Relaxed structures from a DFT study of these cases:
- the reaction C6H6N* + H2 → aniline + H* at a full inhibitor layer of aniline (bound by aniline → C6H6N* + ½ H2; 2.0 per nm²) on bare W(110)
- H2 adsorbed on a full inhibitor layer of aniline (bound by aniline → C6H6N* + ½ H2; 2.0 per nm²) on bare W(110)

They can include metastable forms and reference structures, such as a clean host or a free molecule. Learned potentials proposed many of the starting structures, and made any amorphous part.

A slab (C18H20N3W84), relaxed in r2SCAN+rVV10 with the first 42 atoms held:
125
Lattice="12.9382 0 0 -5.9863 11.47 0 0 0 25" pbc="T T F"
W 3.862 0.273 6
W 11.586 0.819 6
W 6.373 1.365 6
W 1.159 1.912 6
W 8.883 2.458 6
W 3.669 3.004 6
W -1.545 3.55 6
W 6.179 4.096 6
W 0.965 4.643 6
W 8.69 5.189 6
W 3.476 5.735 6
W -1.738 6.281 6
W 5.986 6.827 6
W 0.772 7.374 6
W 8.497 7.92 6
W 3.283 8.466 6
W -1.931 9.012 6
W 5.793 9.558 6
W 0.579 10.104 6
W -4.635 10.651 6
W 3.09 11.197 6
W 0 0 8.235
W 7.724 0.546 8.235
W 2.51 1.092 8.235
W 10.235 1.639 8.235
W 5.021 2.185 8.235
W -0.193 2.731 8.235
W 7.531 3.277 8.235
W 2.317 3.823 8.235
W 10.042 4.37 8.235
W 4.828 4.916 8.235
W -0.386 5.462 8.235
W 7.338 6.008 8.235
W 2.124 6.554 8.235
W -3.09 7.101 8.235
W 4.635 7.647 8.235
W -0.579 8.193 8.235
W 7.145 8.739 8.235
W 1.931 9.285 8.235
W -3.283 9.832 8.235
W 4.441 10.378 8.235
W -0.772 10.924 8.235
W -1.714 6.273 10.45
W 8.482 7.944 10.448
W 3.85 0.259 10.491
W 11.594 0.83 10.468
W 6.374 1.35 10.45
W 1.175 1.906 10.5
W 8.863 2.468 10.458
W 3.689 3.013 10.506
W -1.562 3.546 10.472
W 6.179 4.09 10.455
W 0.945 4.634 10.453
W 8.687 5.204 10.461
W 3.472 5.729 10.483
W 5.965 6.813 10.482
W 0.78 7.383 10.46
W 3.298 8.484 10.469
W -1.953 8.991 10.478
W 5.793 9.58 10.495
W 0.578 10.094 10.471
W -4.637 10.661 10.475
W 3.1 11.205 10.485
W 7.509 3.272 12.564
W -0.428 5.453 12.635
W 2.142 6.604 12.588
W -3.1 7.004 12.614
W 7.151 8.715 12.588
W -0.761 10.865 12.581
W 7.657 0.552 12.68
W 2.547 1.049 12.705
W 10.222 1.643 12.668
W 4.992 2.15 12.665
W -0.172 2.758 12.748
W 2.236 3.922 12.706
W 10.085 4.363 12.703
W 7.376 5.957 12.654
W 4.673 7.637 12.65
W -0.503 8.159 12.678
W 1.963 9.328 12.658
W 4.497 10.379 12.691
W 0.025 0.015 12.753
W 4.967 4.905 12.819
W -3.28 9.855 12.796
H 2.239 10.653 13.947
H 7.496 1.948 13.96
N 3.752 1.82 14.401
N 9.992 3.071 14.422
N -0.553 6.876 14.404
C 8.659 7.131 14.528
C 3.766 3.233 14.635
C 2.606 5.407 14.563
C 3.982 6.037 14.591
C -1.835 7.456 14.612
C -4.419 8.614 14.582
C 10.988 2.12 14.709
C 10.5 0.748 14.776
C 2.511 3.948 14.818
C -2.961 6.562 14.756
C 5.519 11.151 14.752
C 0.367 1.4 14.883
C -0.561 2.514 14.903
H 9.114 2.849 14.884
H 7.812 6.527 14.901
H 4.018 7.101 14.89
C -1.972 8.892 14.878
C 12.894 0.029 14.964
C 5.022 3.851 14.986
H 7.543 8.956 14.96
C -3.288 9.44 14.995
H 4.152 1.259 15.148
C 5.1 5.253 15.079
H 1.832 5.962 15.104
H 0.147 7.142 15.092
H 5.229 10.172 15.141
H 1.379 1.595 15.216
H -2.815 5.586 15.204
H 9.562 0.562 15.293
H 5.856 3.232 15.298
H -1.143 9.42 15.342
H -0.348 3.377 15.527
H 5.956 5.736 15.526
H -5.374 10.807 15.467
H 1.803 3.585 15.556
H -3.437 10.323 15.604

A slab (C18H18N3W84), relaxed in r2SCAN+rVV10 with the first 42 atoms held:
123
Lattice="12.9382 0 0 -5.9863 11.47 0 0 0 25" pbc="T T F"
W 3.862 0.273 6
W 11.586 0.819 6
W 6.373 1.365 6
W 1.159 1.912 6
W 8.883 2.458 6
W 3.669 3.004 6
W -1.545 3.55 6
W 6.179 4.096 6
W 0.965 4.643 6
W 8.69 5.189 6
W 3.476 5.735 6
W -1.738 6.281 6
W 5.986 6.827 6
W 0.772 7.374 6
W 8.497 7.92 6
W 3.283 8.466 6
W -1.931 9.012 6
W 5.793 9.558 6
W 0.579 10.104 6
W -4.635 10.651 6
W 3.09 11.197 6
W 0 0 8.235
W 7.724 0.546 8.235
W 2.51 1.092 8.235
W 10.235 1.639 8.235
W 5.021 2.185 8.235
W -0.193 2.731 8.235
W 7.531 3.277 8.235
W 2.317 3.823 8.235
W 10.042 4.37 8.235
W 4.828 4.916 8.235
W -0.386 5.462 8.235
W 7.338 6.008 8.235
W 2.124 6.554 8.235
W -3.09 7.101 8.235
W 4.635 7.647 8.235
W -0.579 8.193 8.235
W 7.145 8.739 8.235
W 1.931 9.285 8.235
W -3.283 9.832 8.235
W 4.441 10.378 8.235
W -0.772 10.924 8.235
W 6.377 1.339 10.449
W 8.868 2.475 10.44
W -1.715 6.275 10.449
W 3.849 0.262 10.499
W 11.59 0.831 10.476
W 1.173 1.907 10.502
W 3.688 3.008 10.507
W -1.562 3.547 10.476
W 6.182 4.081 10.465
W 0.944 4.63 10.453
W 8.692 5.215 10.457
W 3.477 5.724 10.481
W 5.966 6.815 10.484
W 0.775 7.378 10.458
W 8.481 7.947 10.451
W 3.299 8.484 10.468
W -1.951 8.995 10.487
W 5.793 9.582 10.495
W 0.574 10.089 10.466
W -4.638 10.664 10.48
W 3.1 11.208 10.475
W 7.507 3.269 12.528
W 7.695 0.519 12.612
W -0.431 5.452 12.637
W 7.37 5.971 12.647
W 2.144 6.585 12.583
W -3.096 7.008 12.617
W 7.15 8.723 12.595
W 1.981 9.287 12.619
W -0.722 10.867 12.6
W 2.555 1.047 12.709
W 10.162 1.656 12.687
W 5.032 2.141 12.686
W -0.186 2.753 12.748
W 2.233 3.923 12.711
W 10.08 4.375 12.699
W 4.675 7.641 12.658
W -0.497 8.151 12.684
W 4.454 10.376 12.703
W 0.014 0.024 12.754
W 4.963 4.891 12.818
W -3.273 9.863 12.801
N 3.753 1.83 14.403
N 9.941 3.093 14.44
N -0.558 6.878 14.412
C 8.655 7.141 14.532
C 3.771 3.242 14.642
C 2.608 5.419 14.574
C 3.986 6.043 14.585
C -1.837 7.463 14.622
C -4.423 8.626 14.583
C 10.921 2.125 14.733
C 10.443 0.753 14.804
C 2.516 3.957 14.822
C -2.966 6.572 14.761
C 5.466 11.16 14.754
C 0.312 1.411 14.888
C -0.621 2.52 14.9
H 9.059 2.883 14.901
H 7.809 6.542 14.909
H 4.027 7.11 14.876
C -1.977 8.897 14.894
C 12.843 0.038 14.963
C 5.029 3.858 14.991
H 7.54 8.966 14.963
C -3.291 9.447 15.003
C 5.11 5.263 15.07
H 1.843 5.971 15.129
H 0.146 7.143 15.096
H 5.176 10.177 15.137
H 4.143 1.266 15.152
H 1.321 1.613 15.224
H -2.822 5.595 15.208
H 9.511 0.55 15.324
H 5.858 3.236 15.309
H -1.147 9.427 15.351
H -0.406 3.388 15.516
H 5.963 5.749 15.521
H -5.426 10.817 15.471
H 1.81 3.591 15.562
H -3.444 10.334 15.605

A slab (C12H13N2W84), relaxed in r2SCAN+rVV10 with the first 42 atoms held:
111
Lattice="12.9382 0 0 -5.9863 11.47 0 0 0 25" pbc="T T F"
W 3.862 0.273 6
W 11.586 0.819 6
W 6.373 1.365 6
W 1.159 1.912 6
W 8.883 2.458 6
W 3.669 3.004 6
W -1.545 3.55 6
W 6.179 4.096 6
W 0.965 4.643 6
W 8.69 5.189 6
W 3.476 5.735 6
W -1.738 6.281 6
W 5.986 6.827 6
W 0.772 7.374 6
W 8.497 7.92 6
W 3.283 8.466 6
W -1.931 9.012 6
W 5.793 9.558 6
W 0.579 10.104 6
W -4.635 10.651 6
W 3.09 11.197 6
W 0 0 8.235
W 7.724 0.546 8.235
W 2.51 1.092 8.235
W 10.235 1.639 8.235
W 5.021 2.185 8.235
W -0.193 2.731 8.235
W 7.531 3.277 8.235
W 2.317 3.823 8.235
W 10.042 4.37 8.235
W 4.828 4.916 8.235
W -0.386 5.462 8.235
W 7.338 6.008 8.235
W 2.124 6.554 8.235
W -3.09 7.101 8.235
W 4.635 7.647 8.235
W -0.579 8.193 8.235
W 7.145 8.739 8.235
W 1.931 9.285 8.235
W -3.283 9.832 8.235
W 4.441 10.378 8.235
W -0.772 10.924 8.235
W 0.957 4.652 10.439
W 3.846 0.265 10.5
W 11.586 0.819 10.476
W 6.379 1.355 10.474
W 1.17 1.93 10.486
W 8.882 2.453 10.48
W 3.691 3.006 10.519
W -1.543 3.554 10.471
W 6.188 4.081 10.459
W 8.689 5.199 10.461
W 3.473 5.725 10.484
W -1.713 6.282 10.45
W 5.97 6.811 10.491
W 0.768 7.385 10.463
W 8.476 7.952 10.451
W 3.289 8.472 10.466
W -1.959 9.006 10.49
W 5.779 9.555 10.47
W 0.576 10.099 10.474
W -4.644 10.669 10.474
W 3.096 11.188 10.473
W 0.008 0.047 12.617
W 10.268 1.635 12.633
W -0.2 2.757 12.648
W 7.595 3.257 12.626
W -0.43 5.45 12.638
W 7.373 5.958 12.648
W 2.152 6.571 12.603
W -3.103 7.023 12.589
W 7.117 8.772 12.613
W 1.965 9.292 12.624
W 4.419 10.368 12.633
W -0.737 10.884 12.593
W 7.712 0.548 12.675
W 2.481 1.042 12.738
W 4.975 2.16 12.689
W 2.207 3.911 12.708
W 10.056 4.339 12.654
W 4.657 7.637 12.658
W -0.508 8.163 12.686
W 4.966 4.896 12.807
W -3.307 9.868 12.836
H 7.698 1.915 13.969
N 3.685 1.769 14.407
N -0.589 6.882 14.4
C 8.612 7.128 14.496
C 2.564 5.368 14.605
C 3.94 5.989 14.623
C -1.877 7.444 14.618
C -4.473 8.613 14.6
C 3.707 3.173 14.663
C -3.004 6.546 14.714
C 2.471 3.905 14.835
C 4.984 3.784 14.949
H 7.774 6.514 14.876
H 3.986 7.042 14.944
C -2.03 8.869 14.923
H 7.5 8.969 14.993
C -3.338 9.42 15.036
H 4.07 1.191 15.15
C 5.068 5.192 15.058
H -2.875 5.555 15.15
H 0.103 7.122 15.105
H 1.798 5.914 15.163
H 5.813 3.164 15.272
H -1.192 9.398 15.367
H 1.713 3.5 15.494
H 5.924 5.66 15.521
H -3.506 10.312 15.625

A slab (C12H13N2W84), relaxed in r2SCAN+rVV10 with the first 42 atoms held:
111
Lattice="12.9382 0 0 -5.9863 11.47 0 0 0 25" pbc="T T F"
W 3.862 0.273 6
W 11.586 0.819 6
W 6.373 1.366 6
W 1.159 1.912 6
W 8.883 2.458 6
W 3.669 3.004 6
W -1.545 3.55 6
W 6.18 4.096 6
W 0.966 4.643 6
W 8.69 5.189 6
W 3.476 5.735 6
W -1.738 6.281 6
W 5.986 6.827 6
W 0.772 7.374 6
W 8.497 7.92 6
W 3.283 8.466 6
W -1.931 9.012 6
W 5.793 9.558 6
W 0.579 10.104 6
W -4.635 10.651 6
W 3.09 11.197 6
W 0 0 8.235
W 7.724 0.546 8.235
W 2.51 1.092 8.235
W 10.235 1.639 8.235
W 5.021 2.185 8.235
W -0.193 2.731 8.235
W 7.531 3.277 8.235
W 2.317 3.823 8.235
W 10.042 4.37 8.235
W 4.828 4.916 8.235
W -0.386 5.462 8.235
W 7.338 6.008 8.235
W 2.124 6.554 8.235
W -3.09 7.1 8.235
W 4.635 7.647 8.235
W -0.579 8.193 8.235
W 7.145 8.739 8.235
W 1.931 9.285 8.235
W -3.283 9.832 8.235
W 4.442 10.378 8.235
W -0.772 10.924 8.235
W 0.957 4.652 10.44
W 3.847 0.269 10.504
W 11.588 0.821 10.477
W 6.382 1.353 10.465
W 1.172 1.933 10.489
W 8.886 2.456 10.473
W 3.693 3.007 10.517
W -1.545 3.554 10.477
W 6.187 4.077 10.46
W 8.692 5.203 10.461
W 3.475 5.724 10.482
W -1.717 6.283 10.45
W 5.969 6.808 10.49
W 0.766 7.384 10.459
W 8.474 7.955 10.45
W 3.289 8.47 10.463
W -1.959 9.007 10.488
W 5.779 9.556 10.472
W 0.572 10.097 10.471
W -4.641 10.673 10.477
W 3.099 11.193 10.477
W 0.007 0.071 12.629
W 7.73 0.527 12.628
W -0.199 2.777 12.641
W 7.576 3.261 12.584
W -0.432 5.457 12.639
W 7.37 5.967 12.647
W 2.151 6.575 12.597
W -3.107 7.028 12.592
W 7.117 8.764 12.605
W 1.972 9.28 12.622
W -0.731 10.879 12.595
W 2.49 1.056 12.739
W 10.244 1.634 12.671
W 5.026 2.153 12.698
W 2.214 3.919 12.714
W 10.052 4.342 12.66
W 4.655 7.636 12.661
W -0.512 8.164 12.684
W 4.42 10.349 12.657
W 4.968 4.884 12.813
W -3.305 9.877 12.829
H 11.216 0.226 13.747
N 3.717 1.793 14.402
N -0.589 6.884 14.402
C 8.614 7.137 14.504
C 2.579 5.385 14.605
C 3.954 6.009 14.614
C -1.876 7.452 14.616
C -4.468 8.623 14.597
C 3.736 3.198 14.663
C -3.004 6.556 14.721
C 2.493 3.921 14.835
H 7.776 6.528 14.886
H 3.997 7.066 14.929
C -2.025 8.881 14.91
C 5.006 3.812 14.966
H 7.504 8.982 14.984
C -3.335 9.433 15.027
C 5.086 5.221 15.061
H 0.104 7.129 15.103
H 4.079 1.214 15.153
H -2.872 5.564 15.154
H 1.814 5.931 15.163
H 5.838 3.193 15.285
H -1.189 9.408 15.361
H 1.743 3.514 15.503
H 5.938 5.698 15.522
H -3.501 10.321 15.621
